Relaxed structures from a DFT study of a regular Al-O bond near the interface of Al2O3 on As-terminated In0.5Ga0.5As(001)

They can include metastable forms and reference structures, such as a clean host or a free molecule. Learned potentials proposed many of the starting structures, and made any amorphous part.

A reaction's end (Al58As56Ga24H6In24O81), relaxed in HSE06:
249
Lattice="11.849 0 0 0 11.7451 0 -0.5169 -0.4714 31.2563" pbc="T T T"
As 0.93 0.738 0.223
As 7.952 2.076 0.24
As 4.156 4.719 0.203
As 8.119 7.747 0.271
As 10.659 4.837 0.397
H 5.258 5.748 0.395
As 0.667 6.502 0.494
As 3.461 9.342 0.641
As 9.597 9.695 0.65
In 11.811 2.76 1.562
In 5.791 8.729 1.557
Ga 2.657 11.474 1.6
Ga 8.525 0.008 1.749
In 5.719 2.944 1.681
Ga 2.629 5.723 1.894
Ga 9.009 5.937 1.858
In 11.695 8.612 1.881
As 4.113 1.309 3.012
As 10.092 1.392 3.106
As 7.386 4.415 3.106
As 4.193 7.197 3.177
As 7.25 10.18 3.207
As 1.417 4.125 3.292
As 1.394 10.138 3.296
As 10.144 7.288 3.509
Ga 8.694 2.836 4.576
In 5.659 11.671 4.643
Ga 2.849 2.731 4.674
In 5.72 5.724 4.687
Ga 2.809 8.646 4.672
In 11.592 11.625 4.665
In 11.724 5.651 4.776
Ga 8.654 8.757 4.764
As 1.418 1.302 6.125
As 7.321 1.371 6.079
As 4.13 10.16 6.142
As 4.175 4.213 6.16
As 10.029 4.238 6.158
As 1.451 7.194 6.167
As 7.283 7.235 6.16
As 10.044 10.189 6.199
Ga 8.671 -0.078 7.601
In 5.766 2.782 7.646
In 11.677 2.786 7.598
Ga 2.796 5.711 7.601
Ga 8.675 5.761 7.601
In 5.718 8.71 7.645
In 11.666 8.668 7.616
Ga 2.761 11.597 7.626
As 4.146 1.316 9.1
As 10.064 1.342 9.068
As 1.404 4.28 9.067
As 7.323 4.304 9.097
As 4.133 7.188 9.069
As 10.045 7.216 9.084
As 1.401 10.139 9.1
As 7.328 10.193 9.085
Ga 2.778 2.82 10.531
Ga 8.72 2.832 10.517
In 11.626 5.719 10.542
Ga 2.763 8.631 10.542
In 5.752 -0.122 10.603
In 11.651 -0.121 10.552
In 5.699 5.748 10.578
Ga 8.689 8.72 10.555
As 1.376 1.401 11.99
As 7.359 1.419 12.016
As 10.077 4.224 12.042
As 1.356 7.183 12.007
As 7.293 7.242 12.008
As 4.176 10.065 11.988
As 10.076 10.175 12.043
As 4.124 4.257 12.061
Ga 2.789 -0.136 13.297
Ga 8.654 5.725 13.396
Ga 8.755 -0.006 13.477
Ga 2.67 5.69 13.49
In -0.195 8.667 13.51
In -0.169 2.813 13.601
In 5.79 2.852 13.554
In 5.736 8.655 13.594
As 4.131 1.269 14.792
As 1.414 10.276 14.809
As 4 7.141 14.946
As 9.962 7.153 14.87
As 7.391 10.29 14.879
As 7.318 4.427 15.049
As 10.123 1.363 15.136
As 1.375 4.272 15.147
Ga 8.762 8.8 16.293
Ga 2.836 8.901 16.276
In 5.627 -0.17 16.364
Ga 2.776 2.548 16.416
Ga 8.704 2.949 16.472
In 11.517 5.815 16.49
In -0.095 -0.201 16.6
In 5.529 5.731 16.558
As 0.7 8.034 17.485
As 6.571 7.989 17.509
H 8.435 0.341 17.726
As 2.122 0.587 17.779
As 7.325 1.376 17.764
As 4.571 3.525 17.753
As 10.605 9.51 17.886
As 4.685 9.634 17.855
As 10.002 4.514 18.251
H 3.316 6.504 18.324
H 3.325 7.179 18.651
H 0.99 7.755 18.943
Al 3.026 3.936 19.463
O 9.596 -0.225 19.75
O 1.426 4.652 19.769
O 6.887 5.9 19.832
Al -0.152 3.746 19.873
Al 6.919 7.842 19.907
O 0.001 1.959 19.972
Al 8.642 5.714 19.982
Al 1.573 1.046 20.084
Al 7.472 1.74 20.196
O 6.945 9.612 20.197
O 4.518 0.343 20.329
O 8.781 7.487 20.402
Al 10.404 1.056 20.51
O 9.136 2.341 20.528
Al 8.334 10.671 20.518
O 3.841 5.125 20.608
Al 5.629 10.816 20.625
O 2.757 2.483 20.667
O 6.101 2.783 20.72
Al 4.507 1.949 20.786
O 7.124 0.163 20.947
Al 5.487 5.74 20.888
Al 2.149 5.827 21.059
O 5.456 7.507 21.089
O 1.13 -0.133 21.277
O 2.647 7.509 21.415
O 11.156 3.864 21.598
O 8.753 4.96 21.609
O 0.406 6.379 21.605
Al 9.841 8.248 21.666
O -0.305 8.878 21.85
O 9.141 9.879 21.879
Al 9.345 3.324 22.023
Al 4.152 8.313 22.019
O 4.743 10.03 22.022
O 10.504 0.745 22.287
O 6.257 5.122 22.413
Al 1.09 7.844 22.389
Al 0.648 10.392 22.369
O 4.425 2.646 22.514
Al 6.19 3.322 22.469
O 1.995 4.756 22.518
Al 0.199 4.983 22.638
O 7.806 2.549 22.654
Al 2.725 3.192 22.746
Al 7.934 5.89 22.928
O 9.274 7.168 22.99
O 1.933 9.391 23.03
Al 9.737 10.852 23.225
Al 11.425 1.845 23.337
O 1.253 2.416 23.308
Al 4.801 10.971 23.585
O 10.115 3.001 23.677
O 4.11 7.717 23.723
O 5.901 0.741 23.759
O 11.412 10.726 23.822
O 8.475 0.02 24.021
Al 7.479 1.481 24.024
O 3.549 0.506 24.122
O 1.245 7.291 24.088
O 7.091 7.038 24.246
O 6.129 3.146 24.32
O -0.395 5.168 24.325
Al 4.645 1.934 24.441
O 8.327 4.85 24.39
O 6.134 10 24.376
O 9.048 9.435 24.522
O 3.232 3.289 24.617
Al 8.807 7.714 24.628
Al 2.585 8.563 24.56
Al 5.394 7.175 24.792
Al 9.97 4.286 24.904
O 3.77 9.961 24.852
O -0.015 1.393 25.009
Al 7.713 10.445 24.961
Al 6.685 4.633 25.103
Al 1.54 2.38 25.208
O 5.113 5.469 25.264
Al 0.827 6.084 25.324
Al -0.121 -0.29 25.4
Al 3.03 -0.305 25.673
O 7.906 1.662 25.814
Al 3.601 4.603 25.81
O 2.483 5.894 25.944
O 1.363 10.734 25.937
O 9.583 6.979 25.959
Al 5.323 9.837 25.995
O 0.999 3.674 26.238
O 2.471 1.293 26.282
O 4.948 1.97 26.263
O 5.332 8.08 26.321
O 2.233 8.428 26.315
O 10.336 0.042 26.488
O 9.869 3.447 26.452
Al 9.531 1.662 26.61
O 7.113 10.242 26.596
Al 6.562 2.335 26.759
O 6.825 4.097 26.751
O 0.307 6.701 26.91
O 4.423 11.101 26.877
Al 10.598 7.543 27.246
O 11.155 9.242 27.269
Al 1.146 9.546 27.341
Al 3.507 2.028 27.536
O 3.516 3.847 27.452
Al 2.156 6.977 27.474
Al 1.12 3.649 27.975
Al 10.638 10.817 27.991
Al 5.214 7.609 28.055
Al 9.701 3.703 28.308
Al 6.765 4.841 28.349
O 3.841 6.518 28.252
Al 7.698 10.011 28.258
O 9.384 1.929 28.376
O 6.907 2.017 28.422
O 6.596 6.574 28.435
O 8.409 8.459 28.384
O 0.478 11.114 28.378
O 1.864 2.12 28.615
Al 4.761 11.212 28.641
O 11.365 4.094 28.676
O 1.692 5.28 28.703
O 1.791 8.441 28.655
O 9.057 11.11 28.712
O 8.471 4.907 28.76
O 10.348 6.748 28.832
O 4.714 9.149 28.785
O 4.464 1.329 28.897
Al 3.623 4.882 28.974
O 6.556 11.166 29.009
Al 8.447 6.855 29.103
Al 8.004 0.799 29.203
O 5.433 4.088 29.213
O 2.991 11.032 29.188
Al 1.564 0.45 29.349
Al -0.079 5.721 29.343
Al 3.071 9.27 29.586
Al 5.679 2.346 29.693
H 9.491 9.438 30.476

A reaction's end (Al58As56Ga24H6In24O81), relaxed in HSE06:
249
Lattice="11.849 0 0 0 11.7451 0 -0.5169 -0.4714 31.2563" pbc="T T T"
As 0.932 0.736 0.222
As 7.955 2.084 0.242
As 4.149 4.714 0.199
As 8.119 7.74 0.275
As 10.649 4.819 0.393
H 5.251 5.742 0.402
As 0.655 6.488 0.492
As 3.46 9.334 0.636
As 9.598 9.688 0.654
In 11.807 2.749 1.565
In 5.79 8.722 1.555
Ga 2.655 11.463 1.599
Ga 8.525 0.001 1.746
In 5.716 2.934 1.678
Ga 2.622 5.711 1.891
Ga 9.006 5.922 1.858
In 11.691 8.597 1.884
As 4.115 1.294 3.012
As 10.092 1.378 3.11
As 7.383 4.4 3.11
As 4.191 7.183 3.174
As 7.253 10.167 3.208
As 1.417 4.111 3.293
As 1.394 10.122 3.296
As 10.143 7.269 3.512
Ga 8.692 2.818 4.579
In 5.66 11.653 4.644
Ga 2.849 2.712 4.673
In 5.716 5.708 4.687
Ga 2.81 8.627 4.672
In 11.591 11.604 4.666
In 11.724 5.633 4.779
Ga 8.654 8.737 4.766
As 1.422 1.277 6.126
As 7.325 1.347 6.084
As 4.136 10.136 6.144
As 4.179 4.189 6.161
As 10.033 4.213 6.161
As 1.457 7.171 6.17
As 7.287 7.21 6.162
As 10.049 10.164 6.203
Ga 8.675 -0.106 7.605
In 5.769 2.757 7.649
In 11.681 2.758 7.599
Ga 2.8 5.682 7.604
Ga 8.678 5.733 7.604
In 11.672 8.641 7.619
In 5.722 8.683 7.647
Ga 2.765 11.568 7.626
As 4.154 1.282 9.101
As 10.074 1.309 9.072
As 1.411 4.245 9.071
As 7.332 4.271 9.102
As 4.144 7.153 9.073
As 10.053 7.183 9.087
As 1.412 10.105 9.105
As 7.335 10.161 9.089
Ga 2.784 2.779 10.534
Ga 8.727 2.793 10.523
In 11.63 5.681 10.546
Ga 2.776 8.592 10.545
In 5.757 -0.157 10.606
In 11.662 -0.156 10.555
In 5.71 5.713 10.584
Ga 8.699 8.686 10.557
As 1.39 1.357 12
As 7.371 1.374 12.023
As 10.084 4.183 12.049
As 1.371 7.137 12.007
As 7.311 7.204 12.013
As 4.189 10.024 11.996
As 10.09 10.136 12.047
As 4.143 4.205 12.061
Ga 2.802 -0.183 13.311
Ga 8.662 5.681 13.407
Ga 8.766 -0.054 13.484
Ga 2.683 5.631 13.48
In -0.176 8.626 13.507
In -0.165 2.767 13.604
In 5.804 2.801 13.566
In 5.77 8.629 13.599
As 4.162 1.199 14.809
As 1.426 10.226 14.823
As 3.996 7.123 14.921
As 9.994 7.104 14.869
As 7.426 10.242 14.914
As 10.13 1.315 15.149
As 1.405 4.207 15.138
As 7.297 4.411 15.061
Ga 8.803 8.731 16.314
Ga 2.853 8.855 16.296
In 5.641 -0.246 16.406
Ga 2.781 2.461 16.42
Ga 8.672 2.897 16.445
In -0.27 5.776 16.468
In 5.402 5.672 16.555
In -0.088 11.487 16.619
As 6.633 7.892 17.519
As 0.756 7.969 17.507
H 8.436 0.336 17.773
As 2.125 0.514 17.793
As 7.314 1.358 17.799
As 4.529 3.472 17.774
As 10.645 9.439 17.921
As 4.702 9.53 17.88
As 10.059 4.513 18.234
H 6.767 5.561 18.791
H 1.076 7.658 18.953
H 4.823 6.296 19.16
Al 3.014 3.944 19.515
O 9.653 -0.18 19.733
O 7.035 5.549 19.723
O 1.424 4.68 19.801
Al -0.136 3.771 19.889
Al 6.96 8.005 19.926
O 0.015 1.991 19.963
Al 8.815 5.723 19.996
Al 1.564 1.046 20.078
O 6.986 9.742 20.136
Al 7.465 1.807 20.232
O 4.535 0.354 20.332
O 8.726 7.497 20.424
Al 10.42 1.111 20.514
O 9.143 2.392 20.522
Al 8.378 10.769 20.516
Al 5.359 5.799 20.631
O 2.728 2.452 20.657
O 6.057 2.799 20.706
Al 5.676 10.886 20.679
Al 4.48 1.956 20.81
O 3.765 4.954 20.838
O 7.165 0.231 21.005
Al 2.152 5.809 21.137
O 5.66 7.535 21.152
O 1.099 -0.124 21.266
O 2.718 7.49 21.444
O 11.157 3.884 21.61
O 8.813 5.024 21.63
O 0.408 6.422 21.602
Al 9.835 8.294 21.685
O -0.308 8.899 21.86
O 9.144 9.927 21.868
Al 9.338 3.362 22.031
Al 4.253 8.295 22.018
O 4.794 10.037 22.03
O 10.49 0.801 22.291
O 6.261 5.193 22.271
Al 6.153 3.417 22.426
Al 1.118 7.877 22.385
Al 0.636 10.417 22.376
O 4.399 2.652 22.524
O 7.777 2.609 22.616
O 1.906 4.774 22.61
Al 0.137 5.047 22.653
Al 2.708 3.236 22.758
Al 7.876 5.945 22.894
O 9.248 7.219 22.985
O 1.927 9.421 23.029
Al 9.727 10.895 23.233
O 1.266 2.388 23.321
Al 11.414 1.89 23.35
Al 4.802 10.994 23.598
O 5.897 0.769 23.749
O 10.095 3.045 23.686
O 4.13 7.75 23.728
O 11.403 10.775 23.821
O 8.464 0.07 24.013
Al 7.462 1.534 23.993
O 3.55 0.524 24.124
O 1.255 7.313 24.084
O 7.077 7.086 24.243
O 6.111 3.198 24.283
O 11.407 5.23 24.337
Al 4.638 1.966 24.417
O 8.293 4.898 24.371
O 6.136 10.038 24.393
O 9.039 9.48 24.514
O 3.226 3.319 24.622
Al 8.787 7.754 24.625
Al 2.59 8.589 24.553
Al 5.395 7.204 24.807
Al 9.93 4.341 24.905
O 3.77 9.984 24.857
O -0.055 1.446 25.037
Al 7.712 10.499 24.971
Al 6.674 4.654 25.106
Al 1.534 2.408 25.209
O 5.11 5.499 25.269
Al 0.828 6.104 25.321
Al -0.131 -0.248 25.404
Al 3.026 -0.279 25.671
O 7.899 1.707 25.791
Al 3.596 4.631 25.81
O 2.485 5.927 25.948
O 1.353 10.767 25.93
O 9.561 7.021 25.96
Al 5.324 9.867 26.006
O 4.947 2 26.248
O 1 3.716 26.229
O 2.463 1.32 26.279
O 5.332 8.111 26.334
O 2.228 8.46 26.309
O 9.85 3.492 26.447
O 10.313 0.059 26.483
Al 9.53 1.698 26.586
O 7.117 10.279 26.606
Al 6.558 2.354 26.758
O 6.818 4.117 26.751
O 0.303 6.728 26.905
O 4.416 11.13 26.882
Al 10.594 7.567 27.24
O 11.147 9.268 27.27
Al 1.138 9.574 27.333
Al 3.507 2.054 27.527
O 3.513 3.873 27.452
Al 2.154 7.009 27.47
Al 1.117 3.676 27.968
Al 10.629 10.844 27.989
Al 5.211 7.635 28.065
Al 9.695 3.727 28.301
Al 6.759 4.862 28.349
O 3.836 6.546 28.258
Al 7.693 10.039 28.27
O 6.904 2.039 28.421
O 9.381 1.952 28.357
O 6.59 6.595 28.437
O 8.392 8.484 28.4
O 0.471 11.147 28.368
O 1.857 2.146 28.609
O 1.784 8.471 28.649
Al 4.755 11.238 28.645
O 11.36 4.118 28.668
O 1.688 5.305 28.702
O 9.055 11.133 28.724
O 8.465 4.929 28.76
O 10.343 6.771 28.827
O 4.71 9.177 28.79
O 4.459 1.356 28.891
Al 3.617 4.906 28.973
O 6.549 11.193 29.016
Al 8.44 6.875 29.102
Al 8.006 0.826 29.2
O 5.429 4.11 29.215
O 2.986 11.058 29.195
Al 1.558 0.476 29.345
Al -0.082 5.744 29.334
Al 3.065 9.294 29.585
Al 5.675 2.369 29.693
H 9.495 9.427 30.48
